Relaxed point defects in HfSn2O6 (Pmmm)

Each is one defect in a periodic cell, named by the atoms that it adds and removes. Nearby atoms may have rearranged, and its site needn't be the most stable one. Unless it was free, the lattice is the bulk crystal's, which may come from another functional.

One O vacancy (Hf16O95Sn32, charge +1, atomic moments summing to 0.7 μB), loosely relaxed in r2SCAN:
143
Lattice="6.7746 -6.4091 0 6.7746 6.4091 0 0 0 20.3342" pbc="T T T"
O 5.45 -4.808 -0.001
O 5.45 -1.603 -0.001
O 5.449 1.602 -0.002
O 5.45 4.806 -0.001
O 10.155 -3.206 1.321
O 3.381 -0.001 1.321
O 10.155 -0.001 1.321
O 10.155 3.203 1.321
O 6.774 -3.206 2.068
O 0 0 2.068
O 6.772 0.001 2.069
O 6.772 3.201 2.069
Hf 6.771 -4.808 3.385
Hf 10.16 -3.204 3.393
O 2.069 -1.603 3.409
O 4.698 -1.603 3.399
Hf 6.771 -1.602 3.385
O 8.844 -1.604 3.409
O 11.473 -1.603 3.399
Hf 3.385 -0.002 3.393
Hf 10.159 -0.001 3.394
O 2.07 1.601 3.414
O 4.698 1.602 3.406
Hf 6.771 1.601 3.391
O 8.844 1.601 3.409
O 11.473 1.602 3.4
Hf 10.159 3.204 3.394
Hf 6.771 4.805 3.385
O 6.761 -3.204 4.715
O 6.765 -0.004 4.72
O 13.536 -0.003 4.715
O 6.765 3.206 4.72
O 3.394 -3.209 5.484
O 3.401 -0.009 5.489
O 10.169 0.001 5.484
O 3.401 3.211 5.49
O 5.463 -4.808 6.834
O 8.1 -4.808 6.763
Sn 6.782 -3.208 6.769
Sn 3.386 -1.611 6.793
O 5.458 -1.609 6.835
O 8.092 -1.602 6.801
Sn 10.161 -1.597 6.793
Sn 0.007 0.002 6.769
Sn 6.774 -0.002 6.777
Sn 3.392 1.601 6.78
O 5.456 1.601 6.814
O 8.091 1.601 6.802
Sn 10.162 1.601 6.791
Sn 6.774 3.204 6.777
O 5.458 4.812 6.833
O 8.092 4.805 6.802
O 10.131 -3.22 8.127
O 3.357 0.013 8.127
O 10.158 0.001 8.116
O 10.158 3.201 8.116
O 6.865 -3.235 8.861
O 0.089 0.028 8.861
O 6.768 -0.007 8.858
O 6.769 3.208 8.858
Sn 6.679 -4.808 10.166
O 2.102 -1.599 10.166
O 4.747 -1.648 10.164
Sn 6.822 -1.613 10.165
O 8.877 -1.608 10.166
O 11.521 -1.562 10.164
Sn 3.484 -0.052 10.165
Sn 10.144 0.004 10.165
O 4.698 1.6 10.164
Sn 6.799 1.601 10.166
O 8.844 1.6 10.165
O 11.45 1.601 10.164
Sn 10.143 3.197 10.165
Sn 3.482 3.252 10.165
Sn 6.822 4.814 10.165
O 6.862 -3.235 11.469
O 0.086 0.027 11.47
O 6.765 -0.007 11.472
O 6.766 3.208 11.472
O 10.132 -3.221 12.203
O 3.357 0.014 12.203
O 10.16 0.001 12.214
O 10.16 3.201 12.214
O 5.462 -4.808 13.497
Sn 3.385 -1.61 13.537
O 5.457 -1.609 13.497
O 8.091 -1.603 13.527
Sn 10.16 -1.597 13.536
O 5.455 1.602 13.517
O 8.09 1.601 13.526
Sn 10.161 1.601 13.538
O 5.457 4.811 13.498
O 8.091 4.805 13.527
O 8.098 -4.808 13.565
Sn 6.781 -3.207 13.562
Sn 0.006 0.001 13.562
Sn 6.774 -0.001 13.554
Sn 3.391 1.601 13.551
Sn 6.774 3.204 13.554
O 3.391 -3.208 14.845
O 3.398 -0.009 14.84
O 10.166 0.001 14.845
O 3.398 3.211 14.84
O 6.762 -3.204 15.615
O 6.766 -0.004 15.611
O 13.537 -0.003 15.615
O 6.767 3.206 15.611
Hf 6.771 -4.808 16.945
Hf 10.159 -3.204 16.937
O 2.069 -1.603 16.922
O 4.698 -1.603 16.929
Hf 6.771 -1.602 16.946
O 8.844 -1.604 16.922
O 11.473 -1.603 16.929
Hf 3.385 -0.002 16.937
Hf 10.159 -0.001 16.935
O 2.07 1.601 16.917
O 4.698 1.602 16.921
Hf 6.771 1.601 16.939
O 8.843 1.601 16.921
O 11.473 1.601 16.928
Hf 10.159 3.203 16.935
Hf 6.771 4.805 16.946
O 6.772 -3.206 18.263
O 6.769 0.001 18.261
O 13.546 -0.001 18.263
O 6.769 3.201 18.261
O 10.158 -3.206 19.008
O 3.383 -0.001 19.008
O 10.158 -0.001 19.009
O 10.157 3.203 19.009
O 8.089 -4.808 20.331
Sn 6.77 -3.205 20.332
Sn 3.381 -1.604 20.331
O 8.088 -1.602 20.331
Sn 10.156 -1.603 20.331
Sn 6.77 0 20.332
Sn 13.545 -0.001 20.332
Sn 3.381 1.601 20.331
O 8.088 1.602 20.331
Sn 10.156 1.601 20.331
Sn 6.77 3.203 20.332
O 8.088 4.806 20.331

One Hf vacancy (Hf15O96Sn32, charge -4), relaxed in r2SCAN:
143
Lattice="6.7746 -6.4091 0 6.7746 6.4091 0 0 0 20.3342" pbc="T T T"
Sn 6.775 -3.202 0.003
Sn 0.001 -0.001 0.003
Sn 6.775 -0.003 0.037
Sn 3.375 1.603 0.01
Sn 10.175 1.603 0.01
Sn 6.775 3.208 0.037
O 3.39 -3.197 1.274
O 10.158 -3.196 1.273
O 3.382 -0.007 1.274
O 10.164 -0.007 1.273
O 6.775 -2.994 1.918
O 6.781 6.2 1.918
O 6.779 0.025 2.041
O 6.777 3.181 2.041
Hf 3.479 -3.232 3.402
Hf 10.075 -3.233 3.402
Hf 6.775 -1.751 3.397
O 2.084 -1.625 3.395
O 4.692 -1.577 3.389
O 8.858 -1.581 3.395
O 11.467 -1.623 3.39
Hf 3.297 0.029 3.402
Hf 10.251 0.029 3.402
O 2.152 1.604 3.395
O 4.715 1.603 3.391
Hf 6.776 1.603 3.397
O 8.836 1.603 3.397
O 11.398 1.602 3.388
Hf 6.776 4.957 3.397
O 6.774 0.022 4.739
O 6.772 3.184 4.739
O 6.768 -3.003 4.861
O 6.776 6.21 4.861
O 3.395 -3.197 5.522
O 10.16 -3.197 5.522
O 3.385 -0.006 5.522
O 10.169 -0.006 5.522
Sn 6.775 -3.202 6.781
Sn 3.388 -1.601 6.809
Sn 10.163 -1.602 6.809
Sn 0.001 -0.001 6.781
Sn 6.775 -0.004 6.751
Sn 3.375 1.603 6.79
Sn 10.176 1.603 6.79
Sn 6.775 3.21 6.751
O 5.454 -4.807 6.917
O 8.097 -4.806 6.914
O 5.451 1.603 6.871
O 8.101 1.603 6.869
O 5.442 -1.576 6.959
O 8.109 -1.577 6.953
O 5.442 4.782 6.957
O 8.109 4.782 6.955
O 3.378 0.011 8.146
O 10.169 0.01 8.146
O 3.378 3.195 8.146
O 10.17 3.195 8.146
O 6.777 -3.206 8.892
O 0.002 0.003 8.892
O 6.778 0.013 8.884
O 6.777 3.193 8.884
Sn 6.775 -4.806 10.171
Sn 3.389 -3.205 10.165
O 2.071 -1.603 10.223
O 4.704 -1.6 10.222
Sn 6.775 -1.595 10.155
O 8.846 -1.6 10.224
O 11.479 -1.603 10.222
Sn 3.386 0.002 10.165
Sn 10.164 0.002 10.165
O 2.069 1.603 10.233
O 4.703 1.603 10.228
Sn 6.775 1.603 10.166
O 8.847 1.603 10.229
O 11.482 1.603 10.232
Sn 3.387 3.204 10.165
Sn 6.775 4.801 10.155
O 6.773 -3.198 11.501
O 6.774 0.001 11.502
O 6.774 3.205 11.502
O 6.774 6.404 11.501
O 3.39 -3.204 12.231
O 3.388 0.001 12.231
O 10.164 0.001 12.231
O 3.388 3.205 12.231
O 8.093 -4.806 13.549
Sn 3.387 -1.602 13.532
O 5.454 -1.601 13.545
O 8.095 -1.601 13.543
Sn 10.162 -1.602 13.532
Sn 3.387 1.603 13.534
O 5.455 1.603 13.55
O 8.094 1.603 13.548
Sn 10.163 1.603 13.534
O 5.454 4.807 13.545
O 8.095 4.806 13.543
O 5.456 -4.806 13.55
Sn 6.775 -3.202 13.553
Sn 6.775 -0.001 13.554
Sn 6.775 3.206 13.554
Sn 6.775 6.407 13.553
O 3.387 -3.203 14.839
O 10.16 -3.203 14.839
O 3.385 0 14.839
O 10.161 0 14.839
O 6.776 -3.193 15.6
O 6.776 -0.007 15.599
O 6.776 3.213 15.599
O 6.776 6.398 15.6
Hf 6.775 -4.806 16.936
Hf 3.389 -3.205 16.941
O 2.073 -1.604 16.894
O 4.702 -1.6 16.892
O 8.847 -1.6 16.894
O 11.476 -1.603 16.892
Hf 3.386 0.001 16.941
Hf 10.163 0.001 16.941
O 2.071 1.603 16.879
O 4.7 1.603 16.881
Hf 6.775 1.603 16.944
O 8.849 1.603 16.883
O 11.478 1.603 16.877
Hf 3.386 3.204 16.941
Hf 6.775 -1.595 16.971
Hf 6.775 4.8 16.971
O 6.773 -6.399 18.221
O 6.773 -3.214 18.221
O 6.773 0.02 18.228
O 6.773 3.186 18.228
O 3.399 -3.216 18.965
O 3.38 0.013 18.966
O 10.173 0.013 18.965
O 3.38 3.194 18.965
O 5.439 -1.575 20.149
O 8.111 -1.575 20.146
O 5.439 4.781 20.15
O 8.111 4.78 20.144
O 5.451 -4.807 20.2
O 8.099 -4.806 20.197
O 5.447 1.603 20.242
O 8.103 1.603 20.239
Sn 3.388 -1.602 20.326
Sn 10.162 -1.601 20.326

One Hf vacancy (Hf15O96Sn32, charge -3, atomic moments summing to 0.8 μB), loosely relaxed in r2SCAN:
143
Lattice="6.7746 -6.4091 0 6.7746 6.4091 0 0 0 20.3342" pbc="T T T"
Sn 6.775 -0.003 0.023
Sn 3.378 1.603 0.007
Sn 10.172 1.604 0.006
Sn 6.775 3.208 0.023
O 3.387 -3.196 1.285
O 10.161 -3.195 1.284
O 3.385 -0.008 1.285
O 10.161 -0.007 1.284
O 6.773 -2.999 1.92
O 6.783 6.206 1.921
O 6.778 0.018 2.044
O 6.776 3.187 2.045
Hf 3.464 -3.226 3.402
Hf 10.091 -3.226 3.402
Hf 6.775 -1.727 3.389
O 2.079 -1.621 3.399
O 4.696 -1.583 3.395
O 8.854 -1.586 3.399
O 11.472 -1.617 3.395
Hf 3.313 0.023 3.401
Hf 10.234 0.022 3.402
O 2.153 1.604 3.403
O 4.714 1.602 3.394
Hf 6.775 1.601 3.395
O 8.837 1.604 3.398
O 11.398 1.601 3.398
Hf 6.776 4.931 3.391
O 6.774 0.015 4.734
O 6.773 3.19 4.734
O 6.765 -3.012 4.856
O 6.779 6.215 4.857
O 3.391 -3.196 5.514
O 10.163 -3.196 5.515
O 3.388 -0.007 5.514
O 10.165 -0.008 5.515
Sn 6.775 -6.406 6.807
Sn 6.775 -3.207 6.806
Sn 3.389 -1.602 6.81
Sn 10.163 -1.602 6.811
Sn 6.776 -0.003 6.76
Sn 3.379 1.602 6.791
O 8.098 1.603 6.85
Sn 10.172 1.603 6.791
Sn 6.775 3.208 6.76
O 5.455 -4.807 6.893
O 8.096 -4.806 6.891
O 5.447 -1.584 6.922
O 8.104 -1.585 6.92
O 5.453 1.603 6.852
O 5.446 4.79 6.923
O 8.104 4.79 6.919
O 3.38 0.009 8.138
O 10.167 0.009 8.138
O 3.38 3.196 8.138
O 10.168 3.197 8.138
O 6.776 -3.207 8.892
O 0.002 0.003 8.893
O 6.777 0.01 8.875
O 6.777 3.196 8.876
Sn 6.775 -4.806 10.179
Sn 3.389 -3.205 10.168
O 2.071 -1.603 10.209
O 4.705 -1.6 10.207
Sn 6.775 -1.594 10.16
O 8.846 -1.6 10.208
O 11.479 -1.603 10.207
Sn 3.387 0.001 10.168
Sn 10.163 0.001 10.168
O 2.069 1.603 10.219
O 4.703 1.603 10.212
Sn 6.775 1.603 10.164
O 8.847 1.603 10.213
O 11.481 1.603 10.218
Sn 3.387 3.204 10.168
Sn 6.775 4.8 10.161
O 6.774 -3.198 11.499
O 6.774 0.002 11.496
O 6.774 3.203 11.496
O 6.774 6.404 11.499
O 3.39 -3.204 12.23
O 3.388 0.001 12.23
O 10.164 0.001 12.23
O 3.388 3.205 12.23
O 5.457 -4.806 13.55
O 8.092 -4.806 13.549
Sn 3.387 -1.601 13.532
O 5.455 -1.6 13.543
O 8.095 -1.6 13.542
Sn 10.162 -1.601 13.532
Sn 3.387 1.603 13.534
O 5.456 1.603 13.549
O 8.094 1.603 13.548
Sn 10.163 1.603 13.534
O 5.455 4.806 13.543
O 8.094 4.806 13.542
Sn 6.775 -3.201 13.552
Sn 6.775 0 13.553
Sn 6.775 3.205 13.553
Sn 6.775 6.407 13.552
O 3.387 -3.202 14.843
O 10.16 -3.202 14.843
O 3.385 0 14.843
O 10.162 0 14.843
O 6.776 -3.191 15.601
O 6.776 -0.005 15.603
O 6.776 3.211 15.603
O 6.776 6.398 15.601
Hf 6.775 -4.806 16.924
Hf 3.389 -3.204 16.941
Hf 10.161 -3.204 16.941
O 2.073 -1.603 16.904
O 4.702 -1.6 16.902
O 8.848 -1.6 16.904
O 11.476 -1.602 16.902
Hf 3.386 0.001 16.941
Hf 10.163 0.002 16.941
O 2.072 1.603 16.886
O 4.7 1.603 16.892
Hf 6.775 1.603 16.946
O 8.849 1.603 16.893
O 11.477 1.603 16.884
Hf 6.775 -1.594 16.965
Hf 6.775 4.8 16.964
O 6.774 -6.397 18.221
O 6.773 -3.215 18.221
O 6.773 0.017 18.235
O 6.773 3.19 18.235
O 3.396 -3.214 18.977
O 3.382 0.011 18.978
O 10.171 0.012 18.977
O 3.383 3.195 18.978
O 5.452 -4.807 20.228
O 8.098 -4.806 20.225
O 5.443 -1.582 20.184
O 8.107 -1.582 20.18
O 5.443 4.789 20.185
O 8.107 4.788 20.182
Sn 6.775 -6.406 20.311
Sn 6.775 -3.206 20.311
Sn 3.388 -1.602 20.322
Sn 10.162 -1.601 20.321
O 5.45 1.603 20.265
O 8.1 1.603 20.263

One Sn vacancy (Hf16O96Sn31, charge -4), loosely relaxed in r2SCAN:
143
Lattice="6.7746 -6.4091 0 6.7746 6.4091 0 0 0 20.3342" pbc="T T T"
Sn 6.775 -3.313 0
Sn 3.357 -1.608 0.001
O 5.454 -1.601 0.003
O 8.095 -1.6 0.001
Sn 10.193 -1.608 0
Sn 6.775 -0.001 0
Sn 3.357 1.607 -0.001
O 5.454 1.599 0
O 8.095 1.599 -0.001
Sn 10.192 1.607 -0.001
Sn 6.774 3.312 -0.001
O 5.365 4.681 0.007
O 8.184 4.68 0.008
O 3.437 0 1.35
O 10.109 0 1.349
O 3.389 -3.207 1.378
O 3.385 3.203 1.378
O 6.775 -3.177 2.119
O 6.776 0 2.11
O 6.775 3.172 2.119
O 0.004 0.002 2.2
Hf 6.775 -4.849 3.316
Hf 6.775 4.848 3.309
Hf 3.388 -3.205 3.381
Hf 6.775 -1.617 3.397
Hf 3.369 -0.001 3.367
Hf 10.179 -0.001 3.367
Hf 6.775 1.616 3.399
Hf 3.388 3.204 3.381
O 2.08 -1.609 3.472
O 4.7 -1.596 3.465
O 8.85 -1.597 3.466
O 11.47 -1.607 3.469
O 2.081 1.607 3.474
O 4.7 1.595 3.466
O 8.85 1.595 3.467
O 11.47 1.606 3.472
O 6.773 -3.191 4.76
O 6.774 -0.001 4.758
O 6.774 3.192 4.76
O 6.774 6.407 4.774
O 3.389 -3.205 5.516
O 3.388 -0.001 5.509
O 10.163 -0.001 5.509
O 3.389 3.204 5.516
Sn 6.775 -3.205 6.773
Sn 3.386 -1.602 6.796
O 5.454 -1.599 6.849
O 8.096 -1.6 6.848
Sn 10.165 -1.602 6.796
Sn 0 0 6.777
Sn 6.775 -0.001 6.782
Sn 3.386 1.6 6.795
O 5.454 1.599 6.848
O 8.096 1.599 6.847
Sn 10.165 1.6 6.796
Sn 6.775 3.205 6.773
O 5.454 -4.805 6.854
O 8.096 -4.805 6.853
O 5.454 4.804 6.856
O 8.096 4.804 6.855
O 3.387 -0.001 8.126
O 10.161 -0.001 8.126
O 3.387 3.203 8.127
O 10.161 3.203 8.127
O 6.776 -3.204 8.859
O 0.001 0 8.86
O 6.776 -0.001 8.862
O 6.776 3.202 8.86
Sn 6.775 -4.807 10.167
Sn 3.387 -3.205 10.167
O 2.069 -1.603 10.167
O 4.705 -1.602 10.167
Sn 6.775 -1.604 10.167
O 8.844 -1.602 10.167
O 11.48 -1.603 10.166
Sn 3.387 0 10.167
Sn 10.162 0 10.167
O 2.069 1.602 10.168
O 4.705 1.601 10.167
Sn 6.775 1.602 10.168
O 8.844 1.601 10.168
O 11.48 1.602 10.167
Sn 3.387 3.204 10.167
Sn 6.774 4.806 10.167
O 6.773 -3.204 11.475
O 6.773 -0.001 11.473
O 6.773 3.203 11.475
O 6.774 6.408 11.473
O 3.388 -3.205 12.207
O 3.388 -0.001 12.208
O 10.162 -0.001 12.208
O 3.388 3.204 12.207
O 5.453 -4.804 13.479
O 8.095 -4.804 13.478
Sn 3.385 -1.602 13.539
O 5.454 -1.6 13.488
O 8.095 -1.6 13.487
Sn 10.163 -1.602 13.539
Sn 3.385 1.6 13.538
O 5.453 1.599 13.486
O 8.095 1.599 13.486
Sn 10.163 1.6 13.538
O 5.453 4.803 13.481
O 8.095 4.803 13.48
Sn 6.774 -3.205 13.561
Sn 0 0 13.556
Sn 6.774 0 13.553
Sn 6.774 3.204 13.561
O 3.385 0 14.826
O 10.161 0 14.826
O 3.386 3.203 14.818
O 10.16 3.203 14.819
O 6.776 -3.196 15.576
O 0.001 0.001 15.558
O 6.775 0 15.577
O 6.775 3.192 15.576
O 2.08 -1.608 16.862
O 4.699 -1.596 16.867
Hf 6.774 -1.617 16.936
O 8.849 -1.596 16.869
O 11.469 -1.608 16.861
O 2.08 1.607 16.866
O 4.7 1.595 16.868
Hf 6.775 1.615 16.938
O 8.849 1.594 16.87
O 11.469 1.607 16.863
Hf 6.774 -4.853 17.027
Hf 3.387 -3.205 16.955
Hf 3.369 -0.001 16.969
Hf 10.181 -0.001 16.968
Hf 3.387 3.204 16.955
Hf 6.774 4.852 17.021
O 6.773 6.406 18.138
O 6.773 -3.174 18.215
O 6.773 -0.001 18.225
O 6.774 3.176 18.215
O 3.386 -3.204 18.957
O 3.44 -0.002 18.986
O 10.111 -0.001 18.986
O 3.391 3.205 18.957
O 5.365 -4.682 20.329
O 8.185 -4.681 20.326

One Sn vacancy (Hf16O96Sn31, charge -3, atomic moments summing to 0.8 μB), loosely relaxed in r2SCAN:
143
Lattice="6.7746 -6.4091 0 6.7746 6.4091 0 0 0 20.3342" pbc="T T T"
Sn 6.769 -3.274 -0.001
Sn 3.376 -1.601 0.001
O 5.456 -1.6 0.004
O 8.088 -1.603 0.002
Sn 10.166 -1.599 0.001
Sn 6.775 0 0
Sn 3.384 1.602 0
O 5.462 1.603 0
O 8.095 1.599 -0.001
Sn 10.175 1.601 0
Sn 6.782 3.271 0.001
O 5.369 4.672 0.02
O 8.176 4.681 0.025
O 3.432 0.004 1.34
O 10.115 0 1.34
O 3.387 -3.205 1.357
O 3.388 3.206 1.355
O 6.776 -3.181 2.1
O 6.776 0.001 2.096
O 6.776 3.174 2.102
O 6.777 -6.405 2.19
Hf 6.774 -4.853 3.323
Hf 6.776 4.853 3.313
Hf 3.387 -3.205 3.392
O 4.7 -1.597 3.444
Hf 6.775 -1.617 3.4
O 8.85 -1.599 3.444
O 11.469 -1.608 3.448
Hf 3.371 0 3.38
Hf 10.177 0 3.38
O 2.082 1.61 3.448
O 4.699 1.597 3.445
Hf 6.775 1.617 3.404
O 8.85 1.597 3.448
O 11.468 1.609 3.449
Hf 3.389 3.205 3.394
O 2.081 -1.609 3.451
O 6.774 -3.192 4.749
O 6.774 -0.002 4.747
O 6.773 3.195 4.749
O 6.774 6.407 4.769
O 3.389 -3.205 5.507
O 3.388 0 5.501
O 10.163 -0.001 5.501
O 3.389 3.204 5.507
O 5.454 -4.804 6.839
O 8.096 -4.804 6.839
Sn 6.775 -3.205 6.775
Sn 3.385 -1.602 6.8
O 5.454 -1.599 6.833
O 8.095 -1.599 6.833
Sn 10.164 -1.602 6.801
Sn 0 -0.001 6.781
Sn 6.775 0 6.784
Sn 3.385 1.601 6.8
O 5.454 1.599 6.832
O 8.095 1.599 6.831
Sn 10.164 1.601 6.8
Sn 6.775 3.205 6.774
O 5.454 4.804 6.841
O 8.096 4.803 6.841
O 3.386 -0.001 8.122
O 10.161 0 8.122
O 3.386 3.204 8.123
O 10.161 3.204 8.123
O 6.775 -3.204 8.857
O 0.001 -0.001 8.859
O 6.775 -0.001 8.86
O 6.775 3.202 8.857
Sn 6.774 -4.807 10.168
Sn 3.387 -3.205 10.167
O 2.07 -1.603 10.167
O 4.704 -1.602 10.166
Sn 6.774 -1.605 10.167
O 8.844 -1.602 10.167
O 11.479 -1.603 10.166
Sn 3.387 -0.001 10.168
Sn 10.162 -0.001 10.167
O 2.07 1.602 10.168
O 4.704 1.601 10.167
Sn 6.774 1.602 10.167
O 8.844 1.601 10.167
O 11.479 1.601 10.167
Sn 3.387 3.204 10.167
Sn 6.774 4.805 10.167
O 6.773 -3.204 11.477
O 6.773 -0.001 11.474
O 6.773 3.202 11.477
O 6.773 6.408 11.475
O 3.388 -3.206 12.212
O 3.388 -0.002 12.212
O 10.162 -0.002 12.212
O 3.388 3.203 12.212
O 5.453 -4.805 13.494
O 8.095 -4.805 13.493
Sn 3.384 -1.603 13.535
O 5.454 -1.6 13.503
O 8.095 -1.6 13.502
Sn 10.163 -1.603 13.534
Sn 3.384 1.599 13.534
O 5.453 1.598 13.502
O 8.095 1.598 13.501
Sn 10.163 1.6 13.535
O 5.453 4.803 13.495
O 8.095 4.803 13.495
Sn 6.774 -3.206 13.561
Sn 0 -0.001 13.554
Sn 6.774 -0.001 13.551
Sn 6.774 3.204 13.56
O 3.385 -0.001 14.834
O 10.161 -0.002 14.834
O 3.386 3.203 14.828
O 10.16 3.203 14.828
O 6.776 -3.196 15.586
O 0.001 0.001 15.566
O 6.775 0.001 15.588
O 6.775 3.191 15.585
Hf 3.388 -3.206 16.943
O 2.081 -1.61 16.886
O 4.699 -1.598 16.888
Hf 6.774 -1.618 16.931
O 8.85 -1.599 16.89
O 11.468 -1.611 16.885
O 2.081 1.608 16.888
O 4.699 1.598 16.891
Hf 6.775 1.616 16.935
O 8.85 1.596 16.89
O 11.468 1.607 16.885
Hf 3.386 3.204 16.941
Hf 6.774 -4.854 17.022
Hf 3.372 -0.001 16.955
Hf 10.178 -0.001 16.955
Hf 6.775 4.852 17.012
O 6.773 6.403 18.146
O 6.772 -3.176 18.233
O 6.773 -0.002 18.239
O 6.775 3.18 18.235
O 3.386 -3.204 18.978
O 3.434 -0.001 18.996
O 10.118 -0.003 18.995
O 3.391 3.207 18.981
O 5.373 -4.683 20.318
O 8.183 -4.671 20.308

One interstitial O atom (Hf16O97Sn32, charge -2), loosely relaxed in r2SCAN:
145
Lattice="6.7746 -6.4091 0 6.7746 6.4091 0 0 0 20.3342" pbc="T T T"
Sn 6.794 -3.203 0.325
O 3.403 -0.002 1.306
O 10.173 -0.001 1.306
O 3.558 3.204 1.26
O 10.012 3.204 1.261
O 6.78 -6.375 2.042
O 6.787 -0.034 2.042
O 6.784 3.205 2.034
O 7.899 -3.19 2.24
O 5.652 -3.212 2.252
Hf 6.773 -4.726 3.339
Hf 3.641 -3.207 3.311
Hf 9.926 -3.206 3.307
Hf 6.777 -1.682 3.339
O 2.11 -1.641 3.346
O 11.446 -1.643 3.348
O 4.674 1.645 3.35
O 8.886 1.642 3.349
Hf 3.388 0.001 3.431
Hf 10.164 0.001 3.434
Hf 6.775 1.601 3.381
Hf 6.777 4.814 3.379
O 4.717 -1.475 3.662
O 8.839 -1.479 3.672
O 2.059 1.482 3.651
O 11.491 1.474 3.67
O 6.777 0.015 4.702
O 6.777 3.206 4.706
O 6.778 6.396 4.702
O 6.778 -3.207 4.759
O 3.412 -3.203 5.468
O 10.142 -3.205 5.466
O 3.387 0.001 5.528
O 10.165 0.001 5.531
O 5.464 -4.808 6.845
O 8.087 -4.807 6.84
Sn 6.775 -3.205 6.791
Sn 3.396 -1.611 6.777
O 5.464 -1.601 6.843
O 8.086 -1.602 6.84
Sn 10.153 -1.612 6.777
Sn 0.001 0.001 6.752
Sn 6.775 0.001 6.752
Sn 3.379 1.612 6.777
O 5.458 1.607 6.814
O 8.093 1.607 6.81
Sn 10.171 1.613 6.778
Sn 6.776 3.205 6.766
O 5.457 4.803 6.814
O 8.093 4.803 6.81
O 3.387 0.001 8.118
O 10.161 0 8.118
O 3.388 3.205 8.114
O 10.159 3.206 8.115
O 6.786 -3.204 8.872
O 0.011 -0.002 8.856
O 6.785 0.002 8.856
O 6.786 3.205 8.856
Sn 6.786 -4.81 10.166
Sn 3.397 -3.205 10.158
O 2.081 -1.604 10.19
O 4.715 -1.604 10.181
Sn 6.786 -1.599 10.167
O 8.856 -1.603 10.192
O 11.49 -1.604 10.179
Sn 3.398 0 10.155
Sn 10.172 0 10.155
O 2.081 1.604 10.192
O 4.715 1.604 10.179
Sn 6.786 1.601 10.157
O 8.855 1.604 10.19
O 11.49 1.604 10.181
Sn 3.397 3.205 10.158
Sn 6.786 4.808 10.157
O 6.784 -3.205 11.49
O 0.009 -0.002 11.488
O 6.783 0.003 11.488
O 6.783 3.205 11.48
O 3.407 -3.205 12.218
O 3.411 0 12.218
O 10.186 0 12.217
O 3.415 3.205 12.219
O 5.476 -4.806 13.542
O 8.115 -4.806 13.532
Sn 3.411 -1.603 13.521
O 5.476 -1.604 13.542
O 8.114 -1.604 13.531
Sn 10.185 -1.602 13.522
Sn 3.411 1.602 13.522
O 5.478 1.603 13.547
O 8.114 1.602 13.536
Sn 10.186 1.602 13.522
Sn 6.794 3.205 13.542
O 5.477 4.806 13.546
O 8.114 4.807 13.536
Sn 6.793 -3.205 13.558
Sn 0.018 0.002 13.558
Sn 6.793 -0.002 13.558
O 3.407 -3.205 14.836
O 3.405 -0.001 14.836
O 10.179 0 14.836
O 3.402 3.205 14.836
O 6.8 -3.204 15.617
O 0.025 0.011 15.612
O 6.8 -0.013 15.612
O 6.799 3.204 15.601
Hf 3.412 -3.205 16.925
O 2.094 -1.602 16.906
O 4.72 -1.6 16.914
O 8.87 -1.601 16.918
O 11.496 -1.602 16.901
Hf 3.408 0 16.918
Hf 10.183 0 16.919
O 2.095 1.6 16.917
O 4.722 1.602 16.901
Hf 6.797 1.594 16.922
O 8.868 1.601 16.906
O 11.494 1.6 16.913
Hf 3.405 3.204 16.924
Hf 6.797 4.814 16.923
Hf 6.796 -4.776 16.997
Hf 6.797 -1.633 17
O 0.019 -0.009 18.247
O 6.792 0.01 18.246
O 6.793 3.204 18.238
O 6.794 -3.206 18.279
O 3.4 -3.205 18.981
O 3.407 0 18.989
O 10.184 0 18.989
O 3.415 3.203 18.979
O 5.478 -4.797 20.293
O 8.109 -4.802 20.298
Sn 3.395 -1.602 20.321
O 5.477 -1.612 20.298
O 8.11 -1.607 20.285
Sn 10.193 -1.605 20.321
Sn 0.015 0.007 20.318
Sn 6.79 -0.009 20.317
Sn 3.419 1.602 20.322
O 5.482 1.588 20.269
O 8.103 1.589 20.269
Sn 10.17 1.602 20.321
Sn 6.789 3.204 20.326
O 5.481 4.82 20.269
O 8.103 4.819 20.27
